Relaxed point defects in Ba4Sb4Se11 (Pnnm)

Each is one defect in a periodic cell, named by the atoms that it adds and removes. Nearby atoms may have rearranged, and its site needn't be the most stable one. Unless it was free, the lattice is the bulk crystal's, which may come from another functional.

One interstitial Se atom (Ba16Sb16Se45, charge +4), loosely relaxed in r2SCAN+rVV10:
77
Lattice="-8.901 0 0 0 0 -9.2316 0 -28.0168 0" pbc="T T T"
Sb -3.334 -23.753 -9.224
Se -2.585 -7.208 -9.15
Se -0.93 -13.004 -9.106
Se -5.72 -10.595 -9.132
Se -6.848 -6.549 -9.15
Se -1.54 -3.464 -9.081
Se -3.468 -27.287 -8.958
Sb -5.475 -15.527 -9.045
Sb -8.341 -1.941 -8.962
Se -2.329 -17.443 -8.492
Se -0.509 -18.715 -7.65
Se -1.631 -24.917 -7.437
Se -4.27 -13.883 -7.436
Se -8.558 -9.087 -7.181
Se -7.008 -3.228 -7.128
Ba -8.359 -22.396 -7.024
Ba -3.944 -20.014 -6.968
Ba -5.877 -26.496 -6.897
Ba -7.37 -12.309 -6.856
Ba -5.133 -8.253 -6.865
Ba -0.317 -5.68 -6.926
Se -5.968 -17.262 -6.818
Ba -3.133 -1.753 -6.817
Se -4.805 -23.228 -6.725
Ba -1.066 -15.32 -6.645
Se -2.877 -10.757 -6.478
Se -0.039 -0.09 -6.443
Se -3.641 -5.472 -6.111
Sb -4.717 -15.98 -4.968
Sb -1.148 -9.502 -5.004
Se -1.804 -21.448 -4.768
Se -7.569 -24.769 -4.674
Sb -3.201 -23.657 -4.715
Se -6.581 -20.57 -4.719
Se -2.678 -17.497 -4.744
Se -2.563 -7.128 -4.663
Sb -8.079 -1.823 -4.671
Se -3.514 -27.225 -4.627
Sb -0.722 -26.299 -4.475
Se -0.798 -12.968 -4.485
Sb -4.156 -11.902 -4.464
Se -6.228 -10.359 -4.511
Se -7.002 -6.568 -4.475
Se -1.249 -3.348 -4.522
Se -5.283 -0.9 -4.522
Sb -7.821 -18.385 -4.441
Sb -5.515 -4.487 -4.429
Se -7.898 -14.568 -4.296
Se -6.051 -17.067 -2.913
Se -4.834 -23.312 -2.715
Se -2.836 -10.585 -2.677
Se -8.742 -0.08 -2.71
Ba -3.875 -20.335 -2.582
Ba -8.333 -22.336 -2.358
Se -3.989 -4.901 -2.361
Ba -5.724 -26.43 -2.333
Ba -2.861 -1.568 -2.264
Se -0.361 -18.893 -2.208
Ba -1.524 -15.58 -2.196
Ba -5.115 -8.12 -2.205
Ba -0.494 -5.702 -2.168
Ba -7.594 -12.114 -2.125
Se -1.609 -24.854 -1.98
Se -8.568 -8.934 -2.043
Se -4.589 -13.9 -1.937
Se -7.074 -3.208 -1.698
Se -3.968 -17.576 -1.145
Sb -7.499 -18.473 -0.305
Sb -3.639 -12.089 -0.312
Se -5.218 -0.858 -0.162
Sb -0.298 -26.076 -0.104
Se -7.115 -24.533 -0.062
Se -2.04 -21.531 -0.059
Se -6.42 -20.745 -0.068
Sb -1.276 -9.387 -0.104
Se -8.059 -14.755 -0.001
Sb -5.45 -4.41 -0.04

One interstitial Se atom (Ba16Sb16Se45, charge -2), loosely relaxed in r2SCAN+rVV10:
77
Lattice="-8.901 0 0 0 0 -9.2316 0 -28.0168 0" pbc="T T T"
Se -7.188 -24.703 -9.227
Sb -3.75 -23.448 -9.174
Se -5.74 -21.613 -9.204
Se -1.985 -21.568 -9.205
Se -7.922 -14.676 -9.218
Se -0.952 -13.106 -9.23
Sb -3.731 -12.314 -9.223
Se -5.753 -10.683 -9.187
Se -1.667 -3.565 -9.188
Sb -8.447 -2.053 -9.164
Se -3.53 -27.325 -9.089
Se -4.454 -14.012 -7.364
Se -1.588 -24.963 -7.327
Se -7.192 -3.376 -7.308
Se -8.499 -9.119 -7.212
Ba -8.288 -22.366 -6.955
Se -0.513 -19.111 -6.972
Ba -1.37 -15.664 -6.958
Ba -0.544 -5.899 -6.954
Ba -5.826 -26.5 -6.877
Ba -3.92 -19.889 -6.922
Ba -7.5 -12.348 -6.933
Ba -4.994 -8.202 -6.907
Ba -3.053 -1.747 -6.861
Se -3.996 -4.979 -6.641
Se -4.729 -23.276 -6.512
Se -6.119 -17.139 -6.522
Se -2.762 -10.734 -6.484
Se -8.894 -0.119 -6.462
Sb -7.802 -18.45 -4.662
Sb -4.903 -15.811 -4.658
Se -0.923 -13.204 -4.724
Sb -8.105 -1.848 -4.654
Se -3.489 -27.292 -4.611
Se -7.505 -24.785 -4.61
Sb -3.045 -23.71 -4.599
Se -1.794 -21.465 -4.646
Se -6.446 -20.608 -4.633
Se -2.837 -17.386 -4.628
Sb -4.024 -12.026 -4.596
Se -6.144 -10.508 -4.586
Sb -1.087 -9.633 -4.584
Se -2.376 -7.427 -4.613
Se -7 -6.709 -4.625
Sb -5.589 -4.538 -4.627
Se -1.28 -3.41 -4.564
Se -5.318 -0.941 -4.582
Sb -0.754 -26.225 -4.493
Se -8.054 -14.799 -4.492
Se -6.058 -17.169 -2.758
Se -4.732 -23.223 -2.706
Se -2.767 -10.713 -2.716
Se -8.802 -0.14 -2.746
Se -4.039 -4.942 -2.567
Ba -5.705 -26.424 -2.313
Ba -8.235 -22.34 -2.255
Ba -3.877 -19.935 -2.307
Se -0.514 -19.146 -2.311
Ba -1.452 -15.592 -2.289
Ba -7.553 -12.318 -2.267
Ba -4.996 -8.191 -2.342
Ba -0.535 -5.88 -2.28
Ba -2.987 -1.704 -2.31
Se -1.536 -24.924 -2.021
Se -8.477 -9.103 -2.029
Se -4.487 -13.961 -1.91
Se -7.2 -3.33 -1.833
Sb -8.727 -18.05 -0.053
Sb -5.356 -16.049 -0.058
Se -5.304 -0.903 -0.091
Sb -0.426 -26.177 -0.034
Se -6.326 -18.762 -0.043
Se -3.089 -17.351 -0.032
Sb -1.179 -9.535 -0.001
Se -2.567 -7.346 -0.015
Se -6.816 -6.645 -0.005
Sb -5.497 -4.455 -0.002

One interstitial Se atom (Ba16Sb16Se45, charge -4), loosely relaxed in r2SCAN+rVV10:
77
Lattice="-8.901 0 0 0 0 -9.2316 0 -28.0168 0" pbc="T T T"
Sb -3.726 -23.475 -9.204
Se -1.955 -21.57 -9.214
Se -0.674 -12.993 -9.188
Sb -3.669 -12.134 -9.204
Se -5.792 -10.539 -9.17
Sb -1.159 -9.616 -9.223
Se -6.844 -6.609 -9.223
Sb -5.531 -4.434 -9.204
Se -1.705 -3.54 -9.193
Sb -8.485 -2.029 -9.175
Se -3.548 -27.33 -9.108
Se -1.541 -24.974 -7.299
Se -4.453 -13.769 -7.324
Se -7.256 -3.361 -7.306
Se -8.501 -9.076 -7.206
Ba -1.504 -15.5 -6.965
Ba -0.587 -5.928 -6.97
Ba -5.881 -26.515 -6.897
Ba -8.258 -22.282 -6.92
Ba -3.858 -19.815 -6.903
Ba -7.412 -12.306 -6.941
Ba -5.011 -8.206 -6.912
Ba -3.074 -1.744 -6.862
Se -4.775 -23.323 -6.552
Se -0.468 -19.062 -6.64
Se -5.879 -17.064 -6.55
Se -4.039 -4.935 -6.641
Se -0.02 -0.151 -6.47
Se -2.742 -10.622 -6.43
Se -1.838 -21.622 -4.655
Se -6.356 -20.575 -4.66
Se -0.851 -13.06 -4.708
Se -3.544 -27.298 -4.615
Sb -0.785 -26.196 -4.567
Se -7.507 -24.796 -4.635
Sb -3.107 -23.817 -4.638
Sb -7.781 -18.393 -4.644
Se -2.755 -17.325 -4.616
Sb -4.795 -15.727 -4.636
Sb -3.996 -12.026 -4.578
Se -6.102 -10.464 -4.573
Sb -1.094 -9.555 -4.572
Se -2.402 -7.335 -4.602
Se -7.024 -6.68 -4.613
Sb -5.64 -4.507 -4.622
Se -1.325 -3.41 -4.563
Sb -8.156 -1.852 -4.615
Se -5.357 -0.958 -4.593
Se -8.055 -14.744 -4.49
Se -4.74 -23.25 -2.711
Se -0.433 -19.207 -2.668
Se -5.811 -17.131 -2.713
Se -2.737 -10.617 -2.717
Se -8.853 -0.135 -2.741
Se -4.092 -4.903 -2.558
Ba -5.773 -26.422 -2.334
Ba -8.201 -22.32 -2.33
Ba -3.803 -19.853 -2.324
Ba -1.659 -15.346 -2.285
Ba -5.005 -8.196 -2.307
Ba -0.582 -5.901 -2.255
Ba -3.014 -1.696 -2.318
Ba -7.492 -12.247 -2.234
Se -1.517 -24.926 -2.039
Se -8.468 -9.038 -1.994
Se -4.551 -13.725 -1.881
Se -7.248 -3.323 -1.83
Sb -8.79 -18.537 -0.074
Sb -5.434 -16.301 -0.054
Se -8.318 -16.002 -0.1
Se -5.351 -0.89 -0.105
Sb -0.461 -26.215 -0.048
Se -7.233 -24.73 -0.005
Se -5.757 -21.771 -0.013
Se -6.116 -18.854 -0.004
Se -2.875 -17.465 -0.026
Se -2.587 -7.342 -0.002

One interstitial Se atom (Ba16Sb16Se45, charge +1, atomic moments summing to 0.6 μB), loosely relaxed in r2SCAN+rVV10:
77
Lattice="-8.901 0 0 0 0 -9.2316 0 -28.0168 0" pbc="T T T"
Sb -0.209 -26.095 -9.206
Se -3.201 -17.291 -9.228
Se -0.975 -13.156 -9.198
Se -5.825 -10.657 -9.183
Se -6.865 -6.577 -9.226
Sb -5.512 -4.416 -9.171
Se -5.258 -0.807 -9.213
Sb -5.266 -15.706 -9.136
Se -1.427 -24.741 -7.391
Se -4.425 -13.949 -7.375
Se -7.238 -3.244 -7.357
Se -0.306 -18.956 -7.277
Se -8.596 -9.136 -7.176
Se -1.853 -21.303 -6.953
Ba -0.559 -5.864 -6.967
Ba -5.673 -26.434 -6.902
Ba -7.858 -22.388 -6.921
Ba -4.377 -19.509 -6.887
Ba -1.293 -15.68 -6.944
Ba -7.537 -12.365 -6.929
Ba -5.028 -8.161 -6.904
Ba -2.96 -1.713 -6.891
Se -4.037 -4.905 -6.676
Se -4.621 -23.118 -6.589
Se -6.441 -17.028 -6.521
Se -8.772 -0.06 -6.481
Se -2.858 -10.784 -6.447
Se -1 -13.183 -4.751
Sb -0.656 -26.287 -4.714
Se -2.912 -17.43 -4.702
Sb -4.984 -15.839 -4.704
Sb -1.103 -9.603 -4.713
Se -7.042 -6.688 -4.654
Se -5.251 -0.887 -4.652
Se -3.436 -27.228 -4.616
Se -7.446 -24.767 -4.642
Se -6.235 -10.444 -4.583
Se -2.43 -7.434 -4.647
Sb -5.643 -4.522 -4.64
Se -1.242 -3.365 -4.578
Sb -3.157 -23.565 -4.487
Se -6.47 -20.516 -4.526
Sb -7.912 -18.383 -4.478
Sb -4.147 -11.967 -4.532
Sb -8.044 -1.864 -4.542
Se -8.123 -14.739 -4.417
Se -1.84 -21.314 -4.258
Se -6.236 -17.12 -2.775
Se -8.837 -0.012 -2.792
Se -2.871 -10.737 -2.634
Se -4.083 -4.923 -2.611
Se -4.793 -23.201 -2.513
Ba -5.738 -26.482 -2.369
Ba -8.172 -22.287 -2.287
Ba -4.003 -19.68 -2.326
Ba -1.531 -15.577 -2.282
Ba -7.69 -12.248 -2.265
Ba -5.06 -8.148 -2.335
Ba -0.578 -5.864 -2.318
Ba -3.017 -1.727 -2.341
Se -0.429 -18.936 -2.038
Se -8.528 -9.053 -2.017
Se -1.498 -24.845 -1.884
Se -4.574 -13.982 -1.853
Se -7.229 -3.258 -1.901
Se -2.037 -21.485 -0.266
Se -6.989 -24.585 -0.052
Sb -3.255 -23.794 -0.09
Se -6.289 -20.653 -0.102
Sb -7.682 -18.463 -0.1
Se -8.061 -14.809 -0.051
Sb -3.722 -12.127 -0.124
Se -3.413 -27.294 -0.019
Sb -1.254 -9.485 -0.048
Se -2.619 -7.311 -0.016
Se -1.704 -3.598 -0.003
Sb -8.531 -2.05 -0.034

One interstitial Se atom (Ba16Sb16Se45, charge -1, atomic moments summing to 0.5 μB), loosely relaxed in r2SCAN+rVV10:
77
Lattice="-8.901 0 0 0 0 -9.2316 0 -28.0168 0" pbc="T T T"
Se -2.07 -21.479 -9.218
Sb -5.134 -15.922 -9.211
Se -0.829 -13.072 -9.222
Sb -3.676 -12.238 -9.228
Se -5.748 -10.674 -9.181
Se -1.729 -3.592 -9.187
Sb -8.533 -2.064 -9.151
Se -3.574 -27.324 -9.078
Sb -3.526 -23.57 -9.118
Se -1.719 -24.882 -7.405
Se -4.398 -13.977 -7.35
Se -7.263 -3.334 -7.276
Se -8.508 -9.132 -7.199
Se -0.36 -19.03 -7.012
Ba -5.88 -26.486 -6.881
Ba -8.408 -22.31 -6.869
Ba -1.3 -15.639 -6.941
Ba -7.446 -12.365 -6.937
Ba -5.007 -8.207 -6.907
Ba -0.573 -5.914 -6.946
Ba -3.131 -1.765 -6.867
Ba -3.769 -19.772 -6.836
Se -4.776 -23.178 -6.601
Se -6.04 -17.192 -6.592
Se -4.046 -4.974 -6.639
Se -2.758 -10.751 -6.457
Se -0.065 -0.066 -6.453
Se -1.846 -21.428 -4.657
Sb -4.869 -15.919 -4.666
Se -0.854 -13.178 -4.698
Sb -8.147 -1.855 -4.682
Se -3.538 -27.28 -4.639
Se -7.576 -24.793 -4.628
Sb -3.17 -23.647 -4.605
Se -6.418 -20.633 -4.621
Sb -7.775 -18.473 -4.609
Se -2.73 -17.415 -4.646
Sb -4.043 -12.035 -4.591
Se -6.139 -10.491 -4.594
Sb -1.082 -9.618 -4.591
Se -2.404 -7.427 -4.605
Se -7.034 -6.723 -4.62
Sb -5.652 -4.548 -4.634
Se -1.324 -3.391 -4.56
Se -5.364 -0.918 -4.574
Sb -0.793 -26.278 -4.465
Se -7.979 -14.775 -4.519
Se -4.794 -23.117 -2.673
Se -6.011 -17.194 -2.709
Se -2.769 -10.732 -2.712
Se -8.837 -0.105 -2.742
Se -4.103 -4.92 -2.554
Ba -8.433 -22.355 -2.393
Ba -3.745 -19.8 -2.42
Ba -5.689 -26.358 -2.325
Se -0.344 -19.037 -2.266
Ba -1.406 -15.564 -2.317
Ba -7.489 -12.321 -2.269
Ba -5.006 -8.195 -2.335
Ba -0.561 -5.891 -2.276
Ba -3.041 -1.7 -2.304
Se -1.708 -24.919 -1.963
Se -8.463 -9.101 -2.028
Se -4.452 -13.967 -1.858
Se -7.264 -3.285 -1.828
Sb -0.485 -26.163 -0.053
Se -5.371 -0.865 -0.1
Se -7.239 -24.701 -0.014
Se -6.344 -21.819 -0.044
Se -5.933 -19.466 -0.023
Sb -8.178 -18.144 -0.023
Se -2.915 -17.321 -0.034
Se -8.008 -14.838 -0.025
Sb -1.165 -9.539 -0.016
Se -2.581 -7.363 -0.012
Se -6.847 -6.623 -0.001
Sb -5.538 -4.439 -0.012

One interstitial Se atom (Ba16Sb16Se45, charge -3, atomic moments summing to 0.6 μB), relaxed in r2SCAN+rVV10:
77
Lattice="-8.901 0 0 0 0 -9.2316 0 -28.0168 0" pbc="T T T"
Sb -3.777 -23.442 -9.212
Se -5.719 -21.636 -9.228
Sb -5.376 -16.071 -9.176
Se -1.015 -13.028 -9.191
Se -5.845 -10.631 -9.166
Se -6.844 -6.652 -9.227
Sb -5.521 -4.471 -9.213
Se -1.678 -3.566 -9.185
Sb -8.46 -2.053 -9.16
Se -3.521 -27.335 -9.069
Se -1.541 -24.978 -7.32
Se -4.427 -13.921 -7.326
Se -7.22 -3.383 -7.3
Se -8.542 -9.124 -7.192
Ba -8.263 -22.324 -6.96
Ba -3.872 -19.833 -6.955
Se -0.453 -19.099 -6.976
Ba -1.375 -15.625 -6.994
Ba -7.494 -12.399 -6.966
Ba -0.572 -5.93 -6.953
Ba -5.844 -26.5 -6.879
Ba -5.038 -8.246 -6.903
Ba -3.063 -1.768 -6.851
Se -4.019 -4.989 -6.637
Se -4.736 -23.278 -6.53
Se -6.034 -17.135 -6.542
Se 0.001 -0.141 -6.467
Se -2.792 -10.719 -6.449
Se -1.799 -21.475 -4.662
Sb -4.858 -15.784 -4.681
Se -0.916 -13.18 -4.716
Se -3.492 -27.3 -4.613
Se -7.5 -24.785 -4.613
Sb -3.032 -23.717 -4.637
Se -6.394 -20.61 -4.647
Sb -7.777 -18.452 -4.623
Se -2.793 -17.365 -4.638
Sb -4.042 -12.055 -4.574
Se -6.169 -10.548 -4.566
Sb -1.115 -9.634 -4.584
Se -2.406 -7.419 -4.604
Se -7.016 -6.715 -4.615
Sb -5.61 -4.544 -4.619
Se -1.287 -3.423 -4.56
Sb -8.123 -1.847 -4.639
Se -5.331 -0.943 -4.579
Sb -0.756 -26.214 -4.515
Se -8.061 -14.801 -4.468
Se -6.032 -17.127 -2.796
Se -4.715 -23.211 -2.741
Se -2.792 -10.697 -2.7
Se -8.803 -0.135 -2.741
Se -4.067 -4.951 -2.558
Se -0.44 -19.172 -2.386
Ba -5.708 -26.407 -2.326
Ba -8.21 -22.322 -2.284
Ba -3.853 -19.848 -2.314
Ba -5.035 -8.234 -2.321
Ba -0.563 -5.909 -2.271
Ba -2.986 -1.71 -2.312
Ba -1.488 -15.526 -2.245
Ba -7.563 -12.35 -2.197
Se -1.502 -24.926 -2.05
Se -8.504 -9.101 -2.021
Se -4.515 -13.942 -1.89
Se -7.217 -3.335 -1.825
Sb -8.709 -18.043 -0.083
Se -5.315 -0.899 -0.108
Sb -0.424 -26.189 -0.049
Se -7.189 -24.709 -0.01
Se -1.979 -21.582 -0.004
Se -6.258 -18.732 -0.044
Se -2.952 -17.437 -0.047
Se -7.845 -14.841 0
Sb -3.732 -12.263 -0.018
Sb -1.207 -9.556 0
Se -2.602 -7.34 -0.005

Ba in place of one Sb atom (Ba17Sb15Se44, charge +1), relaxed in r2SCAN+rVV10:
76
Lattice="-8.901 0 0 0 0 -9.2316 0 -28.0168 0" pbc="T T T"
Se -3.582 -27.282 -9.193
Se -6.283 -20.693 -9.22
Sb -7.632 -18.514 -9.199
Se -7.976 -14.835 -9.218
Se -5.757 -10.697 -9.168
Se -2.645 -7.394 -9.161
Sb -8.632 -2.044 -9.228
Sb -5.209 -15.838 -9.07
Se -0.885 -13.172 -9.141
Sb -1.251 -9.544 -9.066
Se -1.687 -24.782 -7.424
Se -4.358 -13.975 -7.321
Se -7.508 -3.289 -7.268
Se -0.354 -18.918 -7.207
Se -8.554 -9.1 -7.06
Ba -5.857 -26.326 -6.954
Ba -8.323 -22.175 -6.949
Ba -3.838 -19.878 -6.889
Ba -1.28 -15.74 -6.928
Ba -7.403 -12.46 -6.891
Ba -5.045 -8.257 -6.851
Ba -0.729 -5.772 -6.916
Ba -3.05 -1.57 -6.892
Se -4.79 -23.091 -6.677
Se -6.022 -17.249 -6.554
Se -4.06 -5.056 -6.569
Se -0.021 -27.941 -6.53
Se -2.725 -10.844 -6.35
Se -3.554 -27.12 -4.681
Sb -0.754 -26.186 -4.661
Se -7.582 -24.644 -4.7
Sb -4.747 -16.027 -4.654
Se -0.847 -13.246 -4.727
Sb -1.041 -9.628 -4.743
Sb -5.71 -4.54 -4.678
Se -1.365 -3.259 -4.691
Sb -8.141 -1.768 -4.7
Se -5.353 -0.809 -4.697
Sb -3.247 -23.489 -4.614
Se -1.84 -21.316 -4.602
Se -6.475 -20.555 -4.607
Sb -7.793 -18.387 -4.571
Se -2.669 -17.566 -4.616
Se -2.401 -7.5 -4.616
Se -7.084 -6.744 -4.626
Se -6.076 -10.567 -4.495
Se -7.933 -14.78 -4.397
Sb -3.966 -12.086 -4.352
Se -8.87 -27.95 -2.834
Se -6.049 -17.2 -2.757
Se -3.981 -4.906 -2.809
Se -4.857 -23.068 -2.609
Se -2.659 -10.768 -2.538
Ba -2.98 -1.521 -2.463
Ba -5.808 -26.294 -2.409
Ba -4.864 -8.219 -2.413
Ba -0.711 -5.632 -2.402
Ba -8.325 -22.166 -2.293
Ba -3.865 -19.861 -2.322
Ba -1.403 -15.659 -2.253
Ba -7.624 -12.313 -2.209
Se -1.678 -24.748 -1.955
Se -0.298 -18.865 -2.036
Se -7.483 -3.118 -2.037
Se -4.527 -14.006 -1.821
Se -8.296 -8.614 -1.566
Se -7.232 -6.941 -0.275
Se -5.374 -0.855 -0.215
Sb -0.385 -25.983 -0.077
Se -7.185 -24.464 -0.067
Sb -3.692 -12.256 -0.062
Ba -5.285 -4.271 -0.091
Sb -3.35 -23.591 -0.042
Se -2.015 -21.413 -0.009
Se -3.129 -17.331 -0.007
Se -1.901 -3.548 -0.028

Ba in place of one Sb atom (Ba17Sb15Se44, charge -1), loosely relaxed in r2SCAN+rVV10:
76
Lattice="-8.901 0 0 0 0 -9.2316 0 -28.0168 0" pbc="T T T"
Se -3.499 -27.271 -9.176
Se -1.961 -21.537 -9.215
Se -6.291 -20.676 -9.2
Ba -5.468 -16.022 -9.22
Se -8.185 -14.689 -9.226
Sb -3.852 -12.259 -9.212
Se -5.838 -10.612 -9.206
Sb -5.535 -4.349 -9.22
Se -1.755 -3.534 -9.216
Sb -8.572 -2.001 -9.212
Se -1.572 -24.84 -7.364
Se -7.292 -3.224 -7.317
Se -4.537 -13.767 -7.191
Se -8.494 -8.99 -7.231
Se -0.367 -19.044 -7.105
Ba -1.45 -15.674 -6.986
Ba -0.59 -5.847 -6.974
Ba -5.792 -26.396 -6.907
Ba -8.249 -22.237 -6.928
Ba -3.772 -19.866 -6.916
Ba -7.617 -12.255 -6.937
Ba -5.03 -8.16 -6.925
Ba -3.083 -1.686 -6.88
Se -4.732 -23.175 -6.671
Se -4.072 -4.867 -6.663
Se -6.135 -17.374 -6.458
Se -2.742 -10.625 -6.479
Se -8.894 -0.024 -6.462
Se -7.535 -24.734 -4.662
Se -0.947 -13.241 -4.689
Se -3.518 -27.197 -4.617
Sb -0.735 -26.243 -4.63
Sb -3.199 -23.56 -4.598
Se -1.798 -21.407 -4.596
Se -6.403 -20.705 -4.614
Sb -7.802 -18.565 -4.631
Se -2.747 -17.529 -4.633
Sb -4.883 -16.048 -4.617
Se -8.06 -14.829 -4.557
Sb -3.999 -11.966 -4.598
Se -6.145 -10.481 -4.609
Sb -1.136 -9.521 -4.591
Se -2.426 -7.302 -4.624
Se -7.051 -6.646 -4.643
Sb -5.682 -4.476 -4.642
Se -1.311 -3.318 -4.57
Sb -8.117 -1.816 -4.605
Se -5.337 -0.843 -4.617
Se -6.128 -17.394 -2.789
Se -8.862 0.001 -2.773
Se -2.751 -10.591 -2.731
Se -4.78 -23.15 -2.556
Se -4.129 -4.842 -2.579
Ba -5.766 -26.362 -2.355
Ba -5.033 -8.143 -2.355
Ba -8.236 -22.234 -2.278
Ba -3.756 -19.849 -2.274
Ba -1.488 -15.634 -2.268
Ba -7.63 -12.261 -2.306
Ba -0.583 -5.84 -2.289
Ba -3.058 -1.653 -2.327
Se -0.323 -19.063 -2.139
Se -4.549 -13.761 -2.019
Se -8.476 -8.994 -2.015
Se -1.568 -24.819 -1.917
Se -7.283 -3.204 -1.867
Se -5.356 -0.76 -0.057
Sb -0.289 -26.049 -0.024
Se -7.098 -24.518 -0.019
Sb -3.292 -23.697 -0.015
Sb -7.852 -18.62 0
Se -2.851 -17.549 -0.032
Se -1.082 -13.058 -0.019
Sb -1.171 -9.452 -0.004
Se -2.612 -7.284 -0.03
Se -6.848 -6.516 -0.012

Ba in place of one Sb atom (Ba17Sb15Se44, charge -3), relaxed in r2SCAN+rVV10:
76
Lattice="-8.901 0 0 0 0 -9.2316 0 -28.0168 0" pbc="T T T"
Se -1.868 -21.412 -9.206
Se -5.771 -21.057 -9.201
Ba -7.478 -18.301 -9.223
Sb -4.966 -15.813 -9.218
Se -1.01 -12.988 -9.208
Se -5.968 -10.56 -9.176
Se -1.824 -3.523 -9.201
Sb -8.616 -1.998 -9.167
Se -3.62 -27.23 -9.078
Sb -3.73 -23.177 -9.107
Se -1.733 -24.807 -7.483
Se -4.33 -13.903 -7.379
Se -7.375 -3.322 -7.317
Se -8.722 -9.092 -7.213
Ba -1.23 -15.583 -7.019
Ba -7.545 -12.364 -7.047
Ba -5.209 -8.221 -6.956
Ba -0.75 -5.907 -6.967
Ba -5.938 -26.43 -6.9
Ba -8.232 -22.184 -6.914
Ba -3.629 -19.713 -6.865
Ba -3.189 -1.705 -6.871
Se -0.353 -18.985 -6.733
Se -4.175 -4.927 -6.664
Se -5.848 -17.212 -6.613
Se -4.809 -23.188 -6.543
Se -2.928 -10.668 -6.492
Se -0.141 -0.038 -6.49
Se -1.789 -21.55 -4.656
Se -6.303 -20.572 -4.656
Sb -4.188 -12 -4.672
Sb -5.769 -4.499 -4.651
Sb -8.24 -1.786 -4.72
Se -3.593 -27.239 -4.626
Se -7.574 -24.74 -4.646
Sb -3.156 -23.687 -4.596
Sb -7.764 -18.446 -4.591
Se -2.639 -17.317 -4.63
Sb -4.805 -15.952 -4.587
Se -7.909 -14.681 -4.636
Se -6.301 -10.49 -4.599
Sb -1.217 -9.595 -4.61
Se -2.562 -7.398 -4.61
Se -7.171 -6.664 -4.635
Se -1.414 -3.346 -4.579
Se -5.438 -0.872 -4.581
Se -0.858 -13.156 -4.547
Sb -0.833 -26.155 -4.421
Se -2.915 -10.737 -2.762
Se -8.897 -0.072 -2.76
Se -4.773 -23.12 -2.674
Se -5.751 -17.307 -2.579
Se -4.221 -4.892 -2.582
Se -0.316 -19.107 -2.469
Ba -3.575 -19.794 -2.356
Ba -5.787 -26.31 -2.332
Ba -8.131 -22.182 -2.349
Ba -5.177 -8.236 -2.319
Ba -0.718 -5.882 -2.294
Ba -3.113 -1.662 -2.324
Ba -1.223 -15.583 -2.231
Se -1.542 -24.782 -2.075
Ba -7.498 -12.398 -2.142
Se -8.644 -9.087 -2.086
Se -4.341 -13.951 -1.854
Se -7.374 -3.249 -1.847
Sb -0.438 -26.011 -0.078
Sb -1.333 -9.54 -0.064
Se -5.417 -0.802 -0.123
Se -7.194 -24.523 -0.005
Se -2.575 -17.467 -0.039
Se -7.622 -15.071 -0.024
Sb -3.567 -12.121 -0.019
Se -2.739 -7.309 -0.044
Se -7.015 -6.581 -0.034
Sb -5.671 -4.419 -0.034

Ba in place of one Sb atom (Ba17Sb15Se44, charge -2, atomic moments summing to 0.6 μB), relaxed in r2SCAN+rVV10:
76
Lattice="-8.901 0 0 0 0 -9.2316 0 -28.0168 0" pbc="T T T"
Se -1.904 -21.383 -9.201
Se -5.812 -21.055 -9.201
Ba -7.438 -18.323 -9.213
Sb -3.569 -12.189 -9.224
Se -5.815 -10.627 -9.193
Se -1.803 -3.525 -9.204
Sb -8.599 -1.997 -9.172
Se -3.622 -27.222 -9.092
Sb -3.728 -23.193 -9.09
Se -1.749 -24.776 -7.481
Se -4.336 -13.954 -7.373
Se -7.34 -3.314 -7.325
Se -8.656 -9.101 -7.222
Ba -1.245 -15.629 -6.962
Ba -7.535 -12.352 -7.023
Ba -0.698 -5.872 -6.966
Ba -5.938 -26.425 -6.9
Ba -8.277 -22.205 -6.924
Ba -5.142 -8.183 -6.943
Ba -3.18 -1.692 -6.875
Ba -3.702 -19.773 -6.841
Se -0.41 -18.964 -6.774
Se -4.142 -4.931 -6.661
Se -5.919 -17.198 -6.598
Se -4.825 -23.15 -6.543
Se -2.877 -10.702 -6.497
Se -0.14 -0.03 -6.492
Sb -4.155 -11.986 -4.656
Sb -5.739 -4.49 -4.652
Sb -8.232 -1.768 -4.717
Se -3.594 -27.228 -4.629
Se -7.584 -24.726 -4.647
Sb -3.175 -23.673 -4.59
Se -1.805 -21.529 -4.647
Se -6.393 -20.557 -4.644
Sb -7.841 -18.432 -4.587
Se -2.699 -17.364 -4.628
Sb -4.835 -15.958 -4.596
Se -7.894 -14.671 -4.639
Se -6.263 -10.473 -4.612
Sb -1.174 -9.608 -4.605
Se -2.506 -7.415 -4.62
Se -7.136 -6.667 -4.643
Se -1.397 -3.338 -4.578
Se -5.429 -0.867 -4.585
Se -0.864 -13.177 -4.547
Sb -0.835 -26.149 -4.42
Se -2.886 -10.736 -2.754
Se -8.899 -0.063 -2.759
Se -4.8 -23.106 -2.676
Se -5.823 -17.282 -2.592
Se -4.188 -4.897 -2.59
Ba -3.654 -19.847 -2.37
Se -0.378 -19.072 -2.416
Ba -5.793 -26.31 -2.333
Ba -8.181 -22.196 -2.332
Ba -1.223 -15.646 -2.279
Ba -5.13 -8.185 -2.346
Ba -0.669 -5.851 -2.306
Ba -3.109 -1.65 -2.324
Ba -7.484 -12.383 -2.192
Se -1.57 -24.781 -2.069
Se -8.587 -9.108 -2.069
Se -4.336 -13.969 -1.863
Se -7.345 -3.251 -1.847
Sb -0.455 -26 -0.072
Sb -1.29 -9.517 -0.053
Se -5.411 -0.8 -0.116
Se -7.209 -24.519 -0.004
Se -2.762 -17.393 -0.031
Sb -4.967 -15.812 -0.012
Se -7.719 -14.984 -0.01
Se -0.958 -13.131 -0.002
Se -2.683 -7.321 -0.047
Se -6.972 -6.591 -0.034
Sb -5.646 -4.408 -0.033
